Relaxed structures from a DFT study of the aqueous equilibrium [Hf(OH)4(H2O)2] + NO3⁻ + H⁺ ⇌ [Hf(NO3)(OH)3(H2O)3]; ligand, in any protonation state: nitrate

They can include metastable forms and fragments. Learned potentials proposed many of the starting structures.

A dissolved species (7 H, 1 Hf, 1 N and 8 O atoms, singlet), relaxed in B3LYP-D4 in a continuum of water:
17
pbc="F F F"
Hf 0.321 -0.263 -0.946
O -1.529 0.643 0.062
N -1.951 0.835 1.254
O -2.815 1.688 1.442
O -1.486 0.152 2.185
O 1.949 -1.328 -1.372
O 1.331 1.041 0.678
O 0.142 -1.579 0.905
O -1.006 -1.235 -2.077
O 0.652 1.326 -2.108
H 2.18 -2.202 -1.028
H 1.222 2.088 -1.937
H 0.958 -1.877 1.338
H -1.954 -1.053 -2.145
H 1.294 2.003 0.551
H 1.099 0.881 1.608
H -0.405 -1.121 1.59

A dissolved species (9 H, 1 Hf, 1 N and 9 O atoms, singlet), relaxed in B3LYP-D4 in a continuum of water:
20
pbc="F F F"
Hf 0.424 0.5 0.122
O -0.992 -0.793 -1.253
N -2.217 -1.143 -1.215
O -2.887 -0.944 -0.181
O -2.712 -1.671 -2.21
O 1.044 -1.743 0.305
O 1.4 2.619 0.024
O 1.502 0.415 -1.598
O -1.093 1.849 -0.016
O 1.678 0.63 1.713
O -1.01 -0.403 1.673
H 1.777 -0.132 2.301
H 2.369 2.608 -0.036
H -0.695 -1.209 2.114
H -2.007 1.53 -0.003
H 2.004 -1.892 0.273
H 1.503 -0.397 -2.123
H 1.096 3.157 -0.726
H 0.662 -2.328 -0.371
H -1.846 -0.65 1.208

A dissolved species (5 H, 1 Hf, 1 N and 7 O atoms, singlet), relaxed in B3LYP-D4 in a continuum of water:
14
pbc="F F F"
Hf 0.566 -0.184 0.399
O -1.174 1.349 0.664
N -0.903 2.056 -0.363
O 0.103 1.653 -1.027
O -1.553 3.028 -0.674
O 0.029 -1.347 1.911
O 1.733 -1.183 -0.857
O -1.159 -0.995 -0.89
O 1.893 0.942 1.342
H -0.504 -2.153 1.866
H 1.482 -1.89 -1.468
H -2.052 -1.076 -0.517
H -1.004 -1.791 -1.424
H 2.543 1.588 1.038

A dissolved species (7 H, 1 Hf, 1 N and 8 O atoms, singlet), relaxed in B3LYP-D4 in a continuum of water:
17
pbc="F F F"
Hf 0.068 -0.949 0.035
O -0.003 2.44 -1.325
N 1.065 1.837 -1.541
O 1.151 0.592 -1.261
O 2.042 2.4 -2.025
O -0.077 -2.047 -1.623
O 0.453 0.758 1.584
O -1.226 -1.871 1.231
O -1.629 0.491 -0.435
O 1.776 -1.681 0.761
H -0.755 -2.695 -1.859
H -0.267 1.377 1.786
H 0.84 0.502 2.438
H -2.191 -1.809 1.208
H -2.278 0.685 0.26
H -1.267 1.354 -0.754
H 2.296 -1.384 1.52

A dissolved species (11 H, 1 Hf, 1 N and 10 O atoms, singlet), relaxed in B3LYP-D4 in a continuum of water:
23
pbc="F F F"
Hf -0.255 0.205 0.269
O 1.405 -0.892 -0.984
N 1.854 -2.077 -1.104
O 2.277 -2.443 -2.201
O 1.876 -2.835 -0.114
O -1.081 -1.95 -0.369
O 1.113 1.068 1.545
O 1.102 1.676 -1.148
O 0.461 -1.49 1.736
O -1.797 0.065 1.591
O -1.395 0.399 -1.439
O -0.977 2.46 0.37
H 0.668 2.544 -1.198
H 1.034 -1.05 2.386
H -1.886 2.597 0.057
H -2.522 0.701 1.518
H -1.748 -1.769 -1.052
H -1.353 1.205 -1.97
H 1.475 1.941 1.345
H 1.05 -2.106 1.235
H -0.946 2.833 1.266
H -1.537 -2.45 0.327
H 1.18 1.37 -2.065

A dissolved species (7 H, 1 Hf, 1 N and 8 O atoms, singlet), relaxed in B3LYP-D4 in a continuum of water:
17
pbc="F F F"
Hf 0.064 0.932 -0.285
O -1.524 -0.49 0.566
N -1.57 -1.59 1.214
O -0.561 -1.983 1.829
O -2.62 -2.229 1.217
O -0.606 2.407 0.876
O 1.718 1.83 -0.937
O -1.11 1.087 -1.888
O 1.22 -0.009 1.425
O 0.744 -1.084 -1.227
H 0.765 -0.831 1.738
H -1.489 2.798 0.914
H 2.393 1.452 -1.517
H -1.91 0.594 -2.114
H 2.154 -0.23 1.279
H 1.546 -1.518 -0.893
H 0.786 -1.136 -2.196

A dissolved species (7 H, 1 Hf, 1 N and 8 O atoms, singlet), relaxed in B3LYP-D4 in a continuum of water:
17
pbc="F F F"
Hf 0.583 -0.235 -0.507
O -1.303 0.752 0.31
N -2.248 1.366 -0.311
O -2.23 1.42 -1.544
O -3.143 1.878 0.365
O -0.284 -1.533 -1.741
O 0.805 1.315 -1.748
O -0.073 -1.748 1.127
O 1.256 0.85 1.397
O 2.461 -0.91 -0.534
H -0.592 -2.432 -1.562
H 0.036 1.784 -2.106
H -0.122 -1.442 2.049
H -0.889 -2.251 0.967
H 1.901 0.426 1.986
H 0.599 1.282 1.968
H 3.242 -0.522 -0.117

A dissolved species with 12 outer waters (31 H, 1 Hf, 1 N and 20 O atoms, singlet), relaxed in B3LYP-D4 in a continuum of water:
53
pbc="F F F"
Hf -0.101 -0.044 -1.078
O 0.212 3.522 -1.897
N 1.229 2.85 -2.12
O 1.171 1.576 -2.093
O 2.312 3.382 -2.385
O -0.629 -0.869 -2.844
O 0.666 1.094 0.718
O -1.359 -0.972 0.185
O -1.631 1.566 -1.335
O 1.579 -1.16 -0.925
H 0.023 -1.452 -3.281
H 0.374 2.039 0.887
H 0.488 0.581 1.548
H -1.925 -1.749 -0.043
H -2.293 1.594 -0.578
H -1.248 2.457 -1.481
H 2.45 -0.811 -0.613
O 1.767 -2.443 -3.357
H 1.809 -2.045 -2.452
H 1.647 -3.392 -3.204
O 1.54 -2.685 2.915
H 1.45 -3.069 2.005
H 1.25 -3.387 3.516
O 4.526 1.582 -2.175
H 5.311 2.138 -2.055
H 3.783 2.211 -2.279
O 3.99 -0.152 -0.118
H 3.857 0.368 0.689
H 4.208 0.513 -0.817
O -0.21 -0.602 2.636
H 0.411 -1.354 2.808
H -0.751 -0.878 1.855
O -2.281 2.803 2.727
H -2.893 3.423 3.152
H -1.936 2.212 3.45
O 1.282 -3.543 0.33
H 0.37 -3.827 0.168
H 1.366 -2.677 -0.153
O -0.139 3.567 1.201
H -0.958 3.407 1.731
H -0.439 3.905 0.343
O -3.011 -2.119 -3.113
H -2.159 -1.609 -3.051
H -3.696 -1.452 -3.267
O -3.187 1.127 0.727
H -2.907 1.701 1.479
H -2.63 0.319 0.782
O -1.22 1.069 4.502
H -1.875 0.612 5.051
H -0.879 0.382 3.872
O -3.023 -3.029 -0.537
H -2.614 -3.907 -0.533
H -3.078 -2.774 -1.494

A dissolved species with 12 outer waters (31 H, 1 Hf, 1 N and 20 O atoms, singlet), relaxed in B3LYP-D4 in a continuum of water:
53
pbc="F F F"
Hf -0.535 -0.352 -0.969
O 1.134 2.767 -1.882
N 1.91 1.882 -1.478
O 1.452 0.735 -1.166
O 3.12 2.078 -1.376
O -0.138 -1.164 -2.757
O -0.407 0.921 0.893
O -2.49 -0.803 -0.681
O -1.293 1.536 -1.924
O 0.291 -1.846 0.086
H -0.108 -2.123 -2.979
H -1.052 0.783 1.638
H 0.498 1.108 1.288
H -2.762 -1.725 -0.562
H -2.051 2.048 -1.497
H -0.543 2.169 -2.017
H 0.586 -1.848 1.021
O -2.31 0.77 2.783
H -3.083 0.717 2.161
H -2.381 0.003 3.371
O 2.006 1.49 1.778
H 2.603 0.738 1.524
H 2.086 1.566 2.741
O -1.951 3.389 3.572
H -2.15 2.437 3.407
H -2.802 3.789 3.804
O -4.094 0.757 0.762
H -3.575 0.121 0.192
H -5.004 0.426 0.786
O -3.179 2.925 -0.709
H -2.55 3.355 -0.079
H -3.633 2.238 -0.17
O -1.129 3.758 0.934
H -0.759 2.864 0.799
H -1.427 3.742 1.873
O 3.511 -0.704 1.182
H 3.544 -1.03 0.251
H 2.878 -1.292 1.644
O 3.708 -1.803 -1.376
H 3.321 -1.34 -2.154
H 3.12 -2.582 -1.258
O 1.732 -3.765 -1.053
H 1.161 -3.091 -0.58
H 1.824 -4.514 -0.445
O 0.216 -3.863 -3.327
H -0.566 -4.418 -3.19
H 0.762 -3.98 -2.511
O 2.445 -0.653 -3.611
H 2.564 -1.217 -4.389
H 1.503 -0.792 -3.338
O 1.424 -1.974 2.625
H 1.453 -2.853 3.034
H 1.123 -1.376 3.328

A dissolved species with 12 outer waters (33 H, 1 Hf, 1 N and 21 O atoms, singlet), relaxed in B3LYP-D4 in a continuum of water:
56
pbc="F F F"
Hf -0.092 -0.024 0.257
O -1.765 -1.182 -0.865
N -2.862 -1.769 -0.642
O -3.364 -1.753 0.502
O -3.426 -2.347 -1.578
O 0.156 -2.249 0.782
O 1.219 1.702 -0.414
O 0.96 -0.735 -1.389
O -1.442 1.473 -0.098
O 1.102 0.361 1.88
O -1.527 -0.416 2.01
H 0.91 -0.141 2.695
H 2.104 1.442 -0.75
H -1.086 -0.915 2.736
H -2.385 1.329 0.135
H 0.943 -2.485 1.34
H 0.891 -1.693 -1.561
H 0.931 2.512 -0.911
H 0.187 -2.828 -0.015
H -2.285 -0.957 1.695
O -0.212 0 -3.745
H 0.278 -0.212 -2.911
H -0.737 0.795 -3.493
O -1.537 2.249 -2.717
H -0.887 2.974 -2.663
H -1.557 1.923 -1.78
O 0.248 -3.502 -1.676
H -0.323 -3.238 -2.443
H 0.88 -4.153 -2.015
O -0.844 3.953 0.862
H -0.142 3.731 1.517
H -1.131 3.058 0.542
O 3.424 0.213 -1.24
H 3.893 0.281 -2.084
H 2.572 -0.274 -1.427
O 1.156 3.005 2.596
H 1.141 2.042 2.356
H 0.921 3.033 3.535
O 2.258 -2.718 2.395
H 2.908 -2.048 2.058
H 2.712 -3.575 2.39
O 0.199 -1.522 3.868
H 0.95 -2.077 3.566
H 0.312 -1.401 4.822
O -1.38 -2.531 -3.67
H -2.166 -2.447 -3.097
H -1.039 -1.607 -3.753
O 0.411 4.024 -1.542
H 1.111 4.684 -1.653
H -0.027 4.227 -0.674
O 3.637 -0.539 1.498
H 2.756 -0.104 1.639
H 3.786 -0.421 0.538
O -4.169 1.12 0.514
H -4.39 1.561 1.349
H -4.18 0.171 0.727

A dissolved species with 12 outer waters (33 H, 1 Hf, 1 N and 21 O atoms, singlet), relaxed in B3LYP-D4 in a continuum of water:
56
pbc="F F F"
Hf -1.013 0.696 0.764
O -1.993 -0.871 -0.739
N -3.064 -1.54 -0.791
O -3.917 -1.439 0.112
O -3.248 -2.294 -1.758
O -0.381 -1.411 1.379
O -0.192 2.757 0.432
O 0.495 0.318 -0.616
O -2.596 1.766 -0.009
O -0.271 1.242 2.592
O -2.699 -0.04 2.106
H -0.56 0.737 3.366
H 0.751 2.968 0.673
H -2.408 -0.551 2.912
H -3.465 1.341 0.029
H 0.122 -1.544 2.221
H 0.652 -0.635 -0.795
H -0.42 3.323 -0.355
H 0.084 -1.923 0.667
H -3.3 -0.616 1.583
O 0.085 -1.243 -4.656
H 0.149 -0.407 -4.128
H 0.987 -1.415 -4.966
O 2.331 0.565 3.056
H 1.431 0.934 2.862
H 2.735 0.495 2.166
O 0.924 -1.646 3.735
H 1.434 -2.449 3.917
H 1.581 -0.919 3.568
O -1.795 -1.299 4.311
H -1.936 -0.781 5.118
H -0.821 -1.417 4.244
O -0.733 -3.185 -2.879
H -0.455 -2.506 -3.541
H -1.608 -2.883 -2.566
O -2.307 2.338 -2.669
H -1.508 1.827 -2.933
H -2.453 2.079 -1.722
O 0.121 1.036 -3.147
H 0.791 1.689 -3.398
H 0.3 0.819 -2.185
O 0.82 -2.454 -0.759
H 0.296 -2.797 -1.527
H 1.733 -2.812 -0.827
O 2.977 0.768 0.311
H 3.627 0.503 -0.356
H 2.076 0.6 -0.088
O 3.418 -3.408 -0.865
H 3.862 -3.272 -0.012
H 3.965 -2.922 -1.501
O 2.377 3.338 0.971
H 2.75 2.45 0.748
H 2.534 3.445 1.922
O -0.821 4.37 -1.632
H -0.057 4.544 -2.202
H -1.387 3.734 -2.142
